Relaxed surfaces of YScSi (I4/mmm)

Miller indices refer to the conventional cell with roughly a = 4.2 Å, c = 15.3 Å. A slab's termination, or an adsorbate's site, needn't be the most stable one. Unless it was free, the lattice is the bulk crystal's, which may come from another functional.

A (001) slab (4 Sc, 4 Si and 4 Y atoms, net moment 2.8 μB), relaxed in r2SCAN:
12
Lattice="4.2162 0 0 0 4.2162 0 0 0 28.5252" pbc="T T F"
Y 0 0 7.746
Si 2.108 2.108 8.399
Sc 2.108 0 10.385
Sc 0 2.108 10.385
Si 2.108 2.108 12.335
Y 0 0 13.157
Y 2.108 2.108 15.368
Si 0 0 16.191
Sc 2.108 0 18.14
Sc 0 2.108 18.14
Si 0 0 20.126
Y 2.108 2.108 20.779

A (112) slab (8 Sc, 8 Si and 8 Y atoms, net moment 9.1 μB), relaxed in r2SCAN:
24
Lattice="5.9626 0 0 0 8.2856 0 0 0 25.0209" pbc="T T F"
Si 0 1.832 7.764
Y 2.981 2.526 8.097
Sc 1.465 7.808 8.278
Sc 4.498 7.808 8.278
Y 0 4.597 8.828
Si 2.981 5.406 8.976
Si 2.981 0.735 10.417
Y 0 1.474 10.736
Sc 1.497 6.666 11.093
Sc 4.465 6.666 11.093
Y 2.981 3.588 11.555
Si 0 4.334 11.812
Si 0 7.946 13.209
Y 2.981 0.407 13.466
Sc 1.497 5.614 13.927
Sc 4.465 5.614 13.927
Y 0 2.521 14.285
Si 2.981 3.26 14.604
Si 2.981 6.874 16.045
Y 0 7.683 16.192
Sc 1.465 4.472 16.743
Sc 4.498 4.472 16.743
Y 2.981 1.469 16.924
Si 0 2.163 17.257

A (100) slab (10 Sc, 10 Si and 10 Y atoms, net moment 9.8 μB), relaxed in r2SCAN:
30
Lattice="4.2162 0 0 0 15.4613 0 0 0 23.7324" pbc="T T F"
Sc 2.108 0 7.378
Sc 2.108 7.731 7.55
Y 0 4.906 7.736
Y 0 10.555 7.736
Si 0 1.949 7.783
Si 0 13.513 7.783
Sc 0 0 9.654
Si 2.108 5.762 9.683
Sc 0 7.731 9.725
Si 2.108 9.7 9.683
Y 2.108 2.685 9.774
Y 2.108 12.777 9.774
Sc 2.108 0 11.866
Si 0 1.918 11.866
Y 0 4.989 11.866
Sc 2.108 7.731 11.866
Y 0 10.472 11.866
Si 0 13.544 11.866
Y 2.108 2.685 13.958
Si 2.108 5.762 14.05
Sc 0 7.731 14.008
Si 2.108 9.7 14.05
Y 2.108 12.777 13.958
Sc 0 0 14.078
Si 0 1.949 15.949
Si 0 13.513 15.949
Y 0 4.906 15.997
Y 0 10.555 15.997
Sc 2.108 7.731 16.182
Sc 2.108 0 16.354

A (110) slab (8 Sc, 8 Si and 8 Y atoms, net moment 7 μB), relaxed in r2SCAN:
24
Lattice="5.9626 0 0 -2.9813 7.7307 0 0 0 27.2252" pbc="T T F"
Sc 0.698 0 7.828
Si 0.071 2.116 9.235
Si 3.052 5.614 9.235
Y 3.031 2.686 9.283
Y 0.049 5.044 9.283
Sc 4.542 0 10.423
Sc 1.525 0 10.674
Si 3.066 1.939 12.102
Si 0.084 5.791 12.102
Y 0.077 2.754 12.168
Y 3.058 4.977 12.168
Sc 4.593 0 13.528
Sc 1.612 0 13.697
Si 0.084 1.939 15.124
Y 3.058 2.754 15.057
Y 0.077 4.977 15.057
Si 3.066 5.791 15.124
Sc 4.507 0 16.551
Sc 1.561 0 16.802
Y 0.049 2.686 17.942
Y 3.031 5.044 17.942
Si 3.052 2.116 17.99
Si 0.071 5.614 17.99
Sc 3.68 0 19.397

A (101) slab (12 Sc, 12 Si and 12 Y atoms, net moment 11.3 μB), relaxed in r2SCAN:
36
Lattice="4.2162 0 0 0 16.0259 0 0 0 27.503" pbc="T T F"
Sc 0 0.493 7.66
Y 2.108 3.102 8.483
Y 0 11.262 8.737
Si 2.108 5.951 9.323
Sc 0 7.76 9.328
Si 0 14.11 9.258
Sc 2.108 15.889 9.664
Si 0 1.847 10.136
Si 2.108 9.848 10.065
Y 0 4.758 11.066
Y 2.108 12.792 11.128
Sc 2.108 7.413 11.613
Sc 0 15.442 11.721
Y 2.108 2.059 12.436
Y 0 10.081 12.356
Si 2.108 5.021 13.26
Si 0 13.017 13.341
Sc 0 6.916 13.732
Sc 2.108 14.905 13.771
Si 0 0.774 14.243
Si 2.108 8.803 14.162
Y 0 3.735 15.067
Y 2.108 11.739 15.147
Sc 2.108 6.378 15.782
Sc 0 14.407 15.89
Y 2.108 1.037 16.437
Y 0 9.029 16.375
Si 2.108 3.948 17.367
Si 0 11.972 17.438
Sc 0 5.931 17.839
Si 2.108 7.711 18.245
Sc 2.108 14.06 18.175
Si 0 15.87 18.18
Y 2.108 10.559 18.766
Y 0 2.692 19.02
Sc 2.108 5.302 19.843

A (312) slab (16 Sc, 16 Si and 16 Y atoms, net moment 17.6 μB), relaxed in r2SCAN:
48
Lattice="8.2856 0 0 3.9948 12.6234 0 0 0 25.1471" pbc="T T F"
Sc 4.941 10.587 7.824
Si 1.871 0.608 7.864
Y 8.72 7.222 8.036
Sc 6.811 4.293 8.072
Si 3.124 8.396 8.338
Y 4.564 1.476 8.408
Sc 5.373 6.926 8.859
Si 6.946 9.296 9.056
Sc 7.839 0.566 9.158
Y 1.533 3.25 9.229
Si 4.385 4.245 9.511
Y 9.693 10.391 9.566
Si 8.003 5.499 10.242
Y 6.527 12.056 10.514
Sc 4.517 9.285 10.565
Sc 6.692 2.916 10.696
Y 2.518 6.536 10.801
Si 5.41 0.405 10.959
Si 0.733 1.643 11.645
Sc 5.58 5.482 11.715
Y 7.623 8.204 11.7
Sc 11.747 11.766 11.915
Y 3.606 2.616 12.124
Si 10.466 9.227 12.24
Si 5.809 10.387 12.908
Y 8.675 4.375 13.023
Sc 4.528 7.848 13.232
Sc 6.7 1.508 13.432
Y 8.652 11.41 13.447
Si 3.262 5.348 13.502
Si 6.87 6.585 14.188
Y 1.476 0.455 14.346
Sc 5.588 4.075 14.451
Y 9.748 7.558 14.633
Sc 3.472 10.329 14.582
Si 4.277 1.491 14.905
Si 7.895 2.746 15.636
Y 6.582 9.223 15.581
Y 2.462 3.741 15.918
Sc 4.441 6.424 15.989
Si 9.33 10.319 16.091
Sc 6.908 0.065 16.289
Y 7.717 5.514 16.739
Si 4.865 11.218 16.81
Sc 5.469 2.697 17.075
Y 7.555 12.393 17.111
Si 2.124 6.382 17.283
Sc 3.049 9.027 17.323

A (213) slab (24 Sc, 24 Si and 24 Y atoms, net moment 25.5 μB), relaxed in r2SCAN:
72
Lattice="9.4277 0 0 -1.8855 16.4636 0 0 0 25.9245" pbc="T T F"
Sc 6.541 15.87 7.754
Y -0.873 12.989 7.964
Y 0.146 4.618 8.062
Si 2.724 5.761 8.401
Si 1.859 13.982 8.417
Sc 0.734 7.916 8.495
Sc 0.058 16.119 8.521
Si 0.131 1.784 8.769
Si -0.735 10.222 8.852
Sc 2.947 16.373 9.235
Sc 3.702 8.153 9.352
Y 2.844 2.956 9.501
Y 1.914 11.203 9.476
Y 5.604 5.383 9.624
Y 4.728 13.619 9.561
Sc 6.712 8.662 9.912
Si 8.438 6.356 10.043
Si 7.535 14.651 10.087
Sc 7.545 0.476 10.331
Si 4.707 10.682 10.474
Si 5.626 2.532 10.575
Sc 0.946 0.649 11.199
Y 8.477 3.558 11.235
Sc -0.026 8.943 11.221
Y 7.567 11.799 11.21
Y 1.851 5.994 11.262
Y 0.958 14.237 11.258
Si 4.704 7.054 11.795
Si 3.787 15.3 11.83
Sc 3.802 0.944 11.988
Sc 2.835 9.209 12.058
Si 1.909 3.118 12.321
Si 0.956 11.372 12.324
Sc 5.708 9.501 12.83
Y 3.792 12.406 12.912
Y 4.734 4.194 12.972
Y 7.522 6.629 12.953
Y 6.578 14.88 13.012
Sc 6.548 1.322 13.094
Si 0.919 7.705 13.604
Si -0.014 15.915 13.6
Sc -0.006 1.614 13.867
Sc -0.973 9.879 13.936
Si 7.552 3.769 14.129
Si 6.584 11.986 14.094
Sc 2.854 1.88 14.703
Y 0.978 4.829 14.662
Y 3.779 7.265 14.689
Sc 1.882 10.174 14.725
Y -0.015 13.049 14.666
Y 2.804 15.487 14.715
Si 6.63 8.291 15.349
Si 7.549 0.141 15.45
Sc 4.711 10.347 15.594
Si 2.836 12.636 15.838
Si 3.818 4.467 15.881
Sc 5.544 2.161 16.013
Y 6.652 5.44 16.3
Y -0.016 7.867 16.423
Y 5.642 13.668 16.364
Y -0.971 16.084 16.449
Sc 8.554 2.67 16.572
Sc 7.424 10.914 16.689
Si 3.563 0.602 17.073
Si 2.697 9.04 17.156
Sc 2.095 2.907 17.429
Sc 0.884 11.167 17.404
Si 0.104 5.062 17.524
Si -0.916 13.304 17.507
Y 2.682 6.205 17.863
Y 1.816 14.298 17.961
Sc 3.83 11.417 18.171

A (107) slab (12 Sc, 12 Si and 12 Y atoms, net moment 6.4 μB), relaxed in r2SCAN with the first 15 atoms held:
36
Lattice="4.2162 0 0 -2.1081 16.659 0 0 0 28.5429" pbc="T T F"
Y 0 13.222 11.838
Sc 0 1.573 12.315
Y 2.108 6.582 12.792
Si 0 4.347 13.067
Sc 0 16.364 13.293
Si 2.108 11.723 13.52
Y 0 9.487 13.794
Sc 2.108 14.497 14.271
Y 2.108 2.848 14.748
Si 0 0.612 15.023
Sc 0 12.63 15.25
Si 2.108 7.989 15.476
Y 0 5.753 15.751
Sc 2.108 10.762 16.228
Y 0 15.772 16.705
Si 0 5.981 7.777
Y 2.108 4.021 8.015
Sc 2.108 7.172 9.111
Si 0 2.459 9.634
Y 2.108 0.32 9.994
Sc 0 5.27 10.342
Si 0 8.076 11.029
Y 2.108 10.121 11.027
Sc 2.108 3.388 11.368
Si 2.108 15.458 11.561
Si 2.108 13.52 16.989
Sc 0 8.908 17.192
Si 2.108 4.245 17.444
Y 0 2.197 17.637
Sc 2.108 7.046 18.171
Y 0 11.99 18.555
Si 2.108 9.826 18.946
Sc 0 5.205 19.191
Sc 2.108 3.369 20.184
Y 0 8.213 20.517
Si 2.108 6.109 20.738

A (101) slab (6 Sc, 6 Si and 6 Y atoms, net moment 5.6 μB), relaxed in r2SCAN with the first 6 atoms held:
18
Lattice="4.2162 0 0 -2.1081 8.013 0 0 0 26.7802" pbc="T T F"
Sc 2.108 7.458 11.718
Y 2.108 2.096 12.44
Si 2.108 5.019 13.238
Sc 0 6.904 13.751
Si 0 0.775 14.265
Y 0 3.699 15.063
Sc 0 0.516 7.652
Y 2.108 3.132 8.508
Si 2.108 6.118 9.247
Sc 0 7.909 9.653
Si 0 1.878 10.143
Y 0 4.799 11.048
Sc 2.108 6.351 15.846
Y 2.108 1.003 16.406
Si 2.108 3.943 17.39
Sc 0 6.003 18.139
Si 2.108 7.788 18.171
Y 0 2.56 18.763

A (301) slab (16 Sc, 16 Si and 16 Y atoms, net moment 15.4 μB), relaxed in r2SCAN with the first 18 atoms held:
48
Lattice="4.2162 0 0 -2.1081 23.2876 0 0 0 26.2483" pbc="T T F"
Sc 2.108 15.398 11.149
Si 0 17.343 11.326
Y 0 20.361 11.6
Sc 2.108 23.097 11.849
Y 2.108 2.545 12.098
Si 2.108 5.563 12.372
Sc 0 7.508 12.549
Si 2.108 9.453 12.725
Y 2.108 12.471 13
Sc 0 15.207 13.249
Y 2.108 17.943 13.497
Si 2.108 20.961 13.772
Sc 0 22.906 13.948
Si 0 1.563 14.125
Y 0 4.581 14.399
Sc 2.108 7.317 14.648
Y 0 10.053 14.897
Si 0 13.071 15.171
Sc 0 0.188 7.642
Y 2.108 2.925 7.996
Sc 0 7.899 8.096
Si 2.108 5.918 8.33
Si 2.108 9.81 8.665
Y 2.108 12.775 8.889
Sc 0 15.608 8.977
Y 2.108 18.355 9.46
Si 2.108 21.384 9.615
Sc 0 23.217 9.723
Si 0 1.962 9.854
Y 0 5.015 10.211
Sc 2.108 7.708 10.363
Y 0 10.378 10.704
Si 0 13.446 10.897
Sc 2.108 15.031 15.368
Si 0 16.969 15.611
Y 0 20.027 15.791
Sc 2.108 22.69 16.117
Y 2.108 2.097 16.229
Si 2.108 5.202 16.679
Si 2.108 9.107 16.747
Sc 0 7.326 16.998
Y 2.108 12.056 17.058
Sc 0 14.808 17.527
Y 2.108 17.632 17.628
Si 2.108 20.588 17.821
Si 0 1.159 18.183
Y 0 4.013 18.256
Sc 0 22.492 18.381

A (314) slab (18 Sc, 18 Si and 18 Y atoms, net moment 17.9 μB), relaxed in r2SCAN with the first 19 atoms held:
54
Lattice="8.2856 0 0 2.1454 13.159 0 0 0 27.6384" pbc="T T F"
Y 3.577 6.171 12.16
Sc 5.604 1.113 12.426
Si 7.963 2.754 12.433
Sc 6.677 7.692 12.426
Si 5.391 12.63 12.419
Y 9.776 9.213 12.692
Y 2.504 2.293 13.421
Sc 5.604 3.814 13.686
Si 4.318 8.752 13.68
Sc 6.677 10.394 13.686
Si 9.035 12.036 13.693
Y 8.703 5.335 13.952
Y 3.577 11.575 14.681
Si 3.245 4.874 14.94
Sc 5.604 6.516 14.947
Sc 6.677 13.096 14.947
Si 7.963 8.158 14.953
Y 7.631 1.458 15.212
Y 2.504 7.697 15.942
Y 3.667 11.645 8.011
Sc 8.784 12.536 8.56
Si 0.705 1.123 8.729
Si 6.383 11.231 8.78
Y 2.612 7.813 9.222
Sc 7.576 8.831 9.636
Y 3.527 0.748 9.765
Sc 6.735 2.208 9.851
Si 1.802 10.468 9.893
Si 5.283 7.365 10.052
Y 1.419 3.716 10.311
Sc 6.601 5.129 10.882
Y 4.631 10.093 11.006
Si 4.339 3.317 11.127
Si 9.053 6.619 11.073
Sc 7.721 11.534 11.179
Y 2.525 13.07 11.45
Sc 4.625 2.609 16.232
Si 6.907 4.324 16.19
Sc 5.598 9.217 16.213
Si 2.177 1.016 16.252
Y 8.696 10.719 16.403
Y 1.504 3.841 17.149
Si 5.816 0.379 17.416
Si 3.243 10.288 17.476
Sc 5.714 11.896 17.505
Sc 4.427 5.255 17.599
Y 7.65 6.872 17.629
Y 2.551 13.033 18.31
Si 2.136 6.473 18.635
Sc 3.474 1.451 18.717
Si 6.809 9.56 18.741
Sc 4.466 8.014 18.76
Y 9.731 9.211 19.448
Sc 4.551 10.819 19.947

A (105) slab (10 Sc, 10 Si and 10 Y atoms, net moment 7.9 μB), relaxed in r2SCAN with the first 11 atoms held:
30
Lattice="4.2162 0 0 -2.1081 13.0715 0 0 0 28.424" pbc="T T F"
Si 0 1.189 12.637
Y 2.108 9.069 12.687
Sc 0 4.044 12.965
Y 0 12.091 13.243
Si 0 6.899 13.293
Sc 2.108 2.344 14.212
Si 2.108 10.861 15.131
Y 2.108 5.669 15.181
Sc 0 0.645 15.459
Y 0 8.692 15.737
Si 0 3.5 15.787
Si 0 7.976 7.807
Sc 0 10.764 7.944
Y 2.108 5.923 8.334
Sc 2.108 9.096 9.195
Si 0 4.595 10.139
Y 2.108 12.294 10.29
Sc 0 7.43 10.492
Y 2.108 2.4 10.762
Si 0 10.305 10.792
Sc 2.108 5.715 11.709
Sc 0 12.074 16.695
Y 2.108 2.294 17.652
Si 2.108 7.453 17.699
Y 0 5.426 18.025
Sc 2.108 10.336 17.967
Si 0 0.118 18.236
Sc 0 8.641 19.478
Y 0 11.922 20.092
Si 2.108 10.01 20.609

A (111) slab (14 Sc, 14 Si and 14 Y atoms, net moment 14.6 μB), relaxed in r2SCAN:
42
Lattice="5.9626 0 0 -2.9813 15.7462 0 0 0 25.5458" pbc="T T F"
Sc 0.725 0.232 7.797
Si 0.031 10.095 8.141
Y 3.014 10.784 8.343
Y 0.022 12.99 8.732
Si 3.026 13.657 8.813
Sc -1.442 7.903 9.039
Sc 1.493 7.906 9.098
Si 0.044 2.027 9.57
Y 3.005 2.665 9.743
Y 0.051 4.904 10.203
Si 3.018 5.675 10.168
Sc 1.524 15.502 10.343
Sc -1.48 15.444 10.585
Si 3.017 9.476 10.95
Y 0.042 10.254 11.139
Y 3.017 12.471 11.569
Si 0.055 13.285 11.638
Sc 4.533 7.303 12.013
Sc 1.56 7.291 12.114
Si 3.033 1.347 12.363
Y 0.031 2.138 12.582
Y 3.013 4.324 12.964
Si 0.052 5.115 13.183
Sc 1.56 14.917 13.432
Sc -1.429 14.905 13.532
Si 0.055 8.923 13.908
Y 3.017 9.737 13.977
Y 0.042 11.954 14.406
Si 3.017 12.732 14.596
Sc 4.482 6.764 14.96
Sc 1.524 6.706 15.202
Y 3.032 1.558 15.343
Si 0.037 0.786 15.378
Y 0.023 3.797 15.802
Si 3.026 4.435 15.975
Sc 1.493 14.302 16.448
Sc -1.442 14.305 16.506
Si 3.026 8.551 16.733
Y 0.022 9.218 16.813
Y 3.014 11.424 17.203
Si 0.031 12.113 17.405
Sc 3.707 6.229 17.749

A (102) slab (12 Sc, 12 Si and 12 Y atoms, net moment 10.6 μB), relaxed in r2SCAN:
36
Lattice="4.2162 0 0 0 17.6113 0 0 0 26.4241" pbc="T T F"
Si 0 11.79 7.782
Sc 2.108 13.505 8.254
Y 2.108 17.021 8.462
Sc 2.108 4.708 8.586
Y 2.108 10.171 9.021
Si 0 15.329 9.396
Si 2.108 2.032 9.636
Y 0 7.026 10.082
Sc 0 12.529 10.311
Sc 0 3.63 10.395
Y 0 0.313 11.145
Si 2.108 5.443 11.348
Si 0 9.806 11.279
Y 2.108 14.994 11.675
Sc 2.108 11.544 12.201
Sc 2.108 2.746 12.358
Y 2.108 8.132 12.843
Si 0 13.287 13.096
Si 2.108 0.008 13.328
Y 0 5.164 13.581
Sc 0 10.549 14.066
Sc 0 1.751 14.223
Y 0 15.912 14.749
Si 2.108 3.489 15.145
Si 0 7.853 15.076
Y 2.108 12.982 15.279
Sc 2.108 9.666 16.029
Sc 2.108 0.766 16.113
Y 2.108 6.269 16.342
Si 0 11.263 16.788
Si 2.108 15.578 17.028
Y 0 3.124 17.404
Sc 0 8.587 17.838
Y 0 13.886 17.962
Sc 0 17.401 18.171
Si 2.108 1.506 18.642

A (310) slab (16 Sc, 16 Si and 16 Y atoms, net moment 17.1 μB), relaxed in r2SCAN:
48
Lattice="10.208 0 0 1.501 10.0971 0 0 0 25.9662" pbc="T T F"
Y 7.941 6.848 7.905
Si 10.139 8.735 7.865
Sc 2.644 8.128 8.13
Sc 7.309 3.464 8.384
Si 5.537 8.301 8.954
Y 10.516 3.909 9.123
Y 6.425 0.08 9.197
Sc 5.151 5.482 9.332
Si 2.466 5.771 9.259
Sc 9.71 0.505 9.447
Si 5.3 2.711 10.228
Y 2.969 0.714 10.31
Si 8.188 5.279 10.296
Y 10.451 7.337 10.475
Sc 3.677 7.557 10.965
Sc 8.061 2.479 11.066
Si 0.633 2.266 11.574
Y 7.017 7.811 11.635
Y 2.893 4.266 11.731
Si 9.377 9.849 11.724
Sc 6.208 4.542 12.163
Sc 1.928 9.633 12.276
Si 4.705 9.349 12.916
Y 5.536 1.243 12.966
Y 9.656 4.816 13
Si 1.78 6.807 13.05
Sc 4.557 6.522 13.69
Sc 8.983 1.516 13.804
Y 2.09 1.792 14.235
Si 7.316 6.307 14.242
Y 9.676 8.344 14.332
Si 4.351 3.792 14.393
Sc 7.131 3.579 14.901
Sc 2.808 8.598 15.001
Y 6.242 8.818 15.491
Si 7.004 0.779 15.67
Si 9.892 3.348 15.739
Y 2.015 5.344 15.657
Sc 5.482 5.553 16.519
Sc 10.041 0.577 16.634
Si 2.518 0.288 16.707
Y 4.676 2.149 16.843
Y 8.767 5.978 16.769
Si 11.155 7.854 17.012
Sc 7.883 2.594 17.583
Sc 3.841 8.027 17.836
Si 6.554 7.421 18.101
Y 8.752 9.307 18.061

A (107) slab (24 Sc, 24 Si and 24 Y atoms, net moment 19.4 μB), relaxed in r2SCAN:
72
Lattice="8.4324 0 0 -2.1081 16.659 0 0 0 27.0392" pbc="T T F"
Sc 4.215 16.651 7.854
Si 2.091 11.96 8.006
Si 6.341 11.962 8.006
Y -0.001 9.877 8.229
Y 4.216 9.898 8.225
Sc -1.879 14.866 8.551
Sc 1.88 14.864 8.552
Y 2.109 2.782 9.25
Y 6.323 2.986 9.304
Si -0.086 0.896 9.424
Si 4.302 0.894 9.427
Sc 4.217 13.024 9.384
Sc -0.001 12.858 9.596
Si 2.109 8.303 9.823
Si 6.323 8.303 9.822
Y 0.008 6.02 10.105
Y 4.207 6.014 10.103
Sc 2.155 11.085 10.594
Sc 6.278 11.08 10.592
Y -0.002 16.056 11.043
Y 4.218 16.004 11.076
Si 2.107 13.861 11.316
Si 6.325 13.861 11.315
Sc 4.217 9.142 11.543
Sc -0.001 9.189 11.531
Si 2.108 4.527 11.753
Si 6.324 4.544 11.793
Y 0.008 2.276 12.103
Y 4.207 2.273 12.106
Sc 2.098 7.287 12.499
Sc 6.334 7.302 12.5
Y -0.001 12.343 13.008
Y 4.218 12.367 12.991
Si 2.113 10.113 13.277
Si 6.32 10.1 13.276
Sc 0 5.448 13.525
Sc 4.216 5.462 13.515
Si 2.103 0.797 13.762
Si 6.329 0.809 13.764
Y 2.109 15.226 14.031
Y 6.323 15.202 14.048
Sc 2.118 3.623 14.54
Sc 6.314 3.608 14.539
Y 0.009 8.637 14.933
Y 4.208 8.634 14.936
Si 6.324 6.366 15.246
Si 2.108 6.383 15.286
Sc 4.217 1.721 15.508
Sc 0 1.767 15.496
Si 0.001 13.708 15.723
Si 4.215 13.708 15.724
Y 2.11 11.513 15.996
Y 6.323 11.565 15.963
Sc -0.047 16.484 16.445
Sc 4.263 16.488 16.447
Y 0.009 4.896 16.936
Y 4.208 4.89 16.934
Si 2.107 2.606 17.216
Si 6.326 2.607 17.218
Sc 2.109 14.711 17.443
Si -0.086 10.015 17.613
Si 4.303 10.014 17.616
Y 6.326 7.924 17.735
Sc 6.324 14.545 17.655
Y 2.107 8.128 17.789
Sc 0.229 12.704 18.487
Sc 3.987 12.702 18.488
Y 0 1.012 18.814
Y 4.217 1.033 18.81
Si 0.017 15.608 19.033
Si 4.199 15.607 19.033
Sc 6.325 10.918 19.185

A (104) slab (16 Sc, 16 Si and 16 Y atoms, net moment 13.5 μB), relaxed in r2SCAN with the first 22 atoms held:
48
Lattice="4.2162 0 0 0 22.8795 0 0 0 28.1515" pbc="T T F"
Sc 2.108 7.341 11.939
Si 2.108 15.907 11.924
Sc 2.108 18.78 11.939
Si 2.108 21.654 11.954
Y 2.108 10.751 12.539
Y 0 13.816 12.763
Si 0 2.913 13.348
Sc 0 5.787 13.363
Si 0 8.66 13.379
Sc 0 17.226 13.363
Y 0 20.637 13.964
Y 2.108 0.822 14.188
Sc 2.108 4.233 14.788
Si 2.108 12.799 14.773
Sc 2.108 15.673 14.788
Si 2.108 18.546 14.803
Y 2.108 7.643 15.388
Y 0 10.708 15.612
Sc 0 2.679 16.213
Si 0 5.553 16.228
Sc 0 14.119 16.213
Si 0 22.685 16.198
Si 0 8.919 7.829
Y 2.108 7.074 8.555
Sc 2.108 10.407 8.81
Si 2.108 18.856 9.286
Y 2.108 13.749 9.905
Y 0 16.941 9.915
Sc 0 20.304 10.273
Si 0 6.023 10.544
Sc 0 8.895 10.486
Si 0 11.78 10.451
Y 0 0.751 11.351
Y 2.108 3.926 11.365
Y 0 17.536 16.797
Y 2.108 20.769 16.908
Si 2.108 9.679 17.633
Sc 2.108 12.569 17.62
Sc 2.108 1.177 17.677
Si 2.108 15.425 17.656
Y 2.108 4.494 18.257
Y 0 7.758 18.343
Si 0 2.416 18.929
Sc 0 11.055 19.089
Sc 0 22.528 19.076
Y 0 14.305 19.594
Si 2.108 12.32 20.346
Sc 2.108 9.531 20.512

A (305) slab (16 Sc, 16 Si and 16 Y atoms, net moment 14.8 μB), relaxed in r2SCAN with the first 23 atoms held:
48
Lattice="4.2162 0 0 -2.1081 25.4749 0 0 0 26.9835" pbc="T T F"
Si 0 10.553 11.488
Y 2.108 15.705 11.514
Sc 2.108 21.114 11.657
Y 0 1.048 11.8
Si 2.108 6.199 11.825
Sc 2.108 12.331 12.296
Si 2.108 18.463 12.768
Y 0 23.615 12.793
Sc 2.108 3.549 12.936
Y 2.108 8.958 13.079
Si 0 14.109 13.105
Sc 0 20.241 13.576
Si 2.108 0.899 14.047
Y 0 6.05 14.073
Sc 0 11.459 14.216
Y 0 16.868 14.358
Si 2.108 22.02 14.384
Sc 0 2.677 14.855
Si 0 8.809 15.327
Y 2.108 13.96 15.352
Sc 2.108 19.369 15.495
Y 2.108 24.778 15.638
Si 2.108 4.455 15.664
Si 0 12.237 7.863
Y 2.108 17.466 8.078
Sc 2.108 13.961 8.176
Si 2.108 20.097 9.114
Y 2.108 10.725 9.229
Si 0 15.857 9.167
Y 0 25.342 9.311
Sc 0 21.846 9.44
Sc 0 13.183 10.329
Si 2.108 2.539 10.353
Y 0 7.768 10.482
Si 2.108 23.743 10.453
Y 0 18.59 10.64
Sc 0 4.293 10.739
Sc 2.108 10.671 16.177
Si 2.108 16.67 16.644
Y 0 21.813 16.687
Sc 2.108 1.888 16.794
Y 2.108 7.318 16.782
Si 0 12.36 16.879
Sc 0 18.533 17.423
Sc 0 9.739 18.049
Y 0 15.199 18.08
Si 2.108 20.167 18.095
Sc 2.108 17.646 19.313

A (102) slab (12 Sc, 12 Si and 12 Y atoms, net moment 10.8 μB), relaxed in r2SCAN with the first 13 atoms held:
36
Lattice="4.2162 0 0 0 17.6113 0 0 0 27.3396" pbc="T T F"
Y 0 4.375 11.887
Si 2.108 9.511 12.287
Si 0 13.878 12.267
Y 2.108 1.403 12.667
Sc 2.108 6.787 13.202
Sc 2.108 15.593 13.202
Y 2.108 12.171 13.738
Si 2.108 4.063 14.118
Si 0 17.307 14.137
Y 0 9.199 14.518
Sc 0 5.778 15.053
Sc 0 14.583 15.053
Y 0 2.356 15.588
Sc 0 0.969 7.67
Si 0 15.971 8.706
Y 2.108 3.325 9.072
Sc 2.108 8.752 9.485
Sc 2.108 17.561 9.492
Y 2.108 14.234 10.002
Si 0 1.759 10.4
Si 2.108 6.088 10.476
Y 0 11.098 10.998
Sc 0 7.712 11.292
Sc 0 16.6 11.348
Si 2.108 7.496 15.981
Si 0 11.892 16.06
Y 2.108 17.041 16.247
Sc 2.108 4.787 16.952
Y 2.108 10.193 17.204
Sc 2.108 13.715 17.177
Si 0 15.429 17.655
Si 2.108 2.035 17.923
Y 0 7.163 18.226
Y 0 0.352 18.896
Sc 0 3.857 19.039
Si 2.108 5.556 19.477

A (116) slab (12 Sc, 12 Si and 12 Y atoms, net moment 12 μB), relaxed in r2SCAN:
36
Lattice="5.9626 0 0 0 11.8219 0 0 0 27.2551" pbc="T T F"
Y 0 3.216 7.894
Si 2.981 3.791 8.297
Sc 1.474 6.208 8.747
Sc 4.489 6.208 8.747
Si 0 8.491 9.322
Y 2.981 1.056 9.688
Y 2.981 8.951 9.934
Si 0 1.567 10.238
Sc 1.497 3.932 10.741
Sc 4.466 3.932 10.741
Si 2.981 6.318 11.206
Y 0 10.577 11.42
Y 0 6.838 11.819
Si 2.981 11.088 12.101
Sc 1.492 1.673 12.687
Sc 4.47 1.673 12.687
Si 0 4.064 13.197
Y 2.981 8.306 13.497
Y 2.981 4.604 13.758
Si 0 8.847 14.058
Sc 1.492 11.237 14.568
Sc 4.47 11.237 14.568
Si 2.981 1.823 15.154
Y 0 6.073 15.436
Y 0 2.333 15.835
Si 2.981 6.593 16.049
Sc 1.497 8.978 16.514
Sc 4.466 8.978 16.514
Si 0 11.344 17.017
Y 2.981 3.959 17.321
Y 2.981 0.032 17.567
Si 0 4.419 17.933
Sc 1.474 6.702 18.508
Sc 4.489 6.702 18.508
Si 2.981 9.119 18.958
Y 0 9.695 19.361
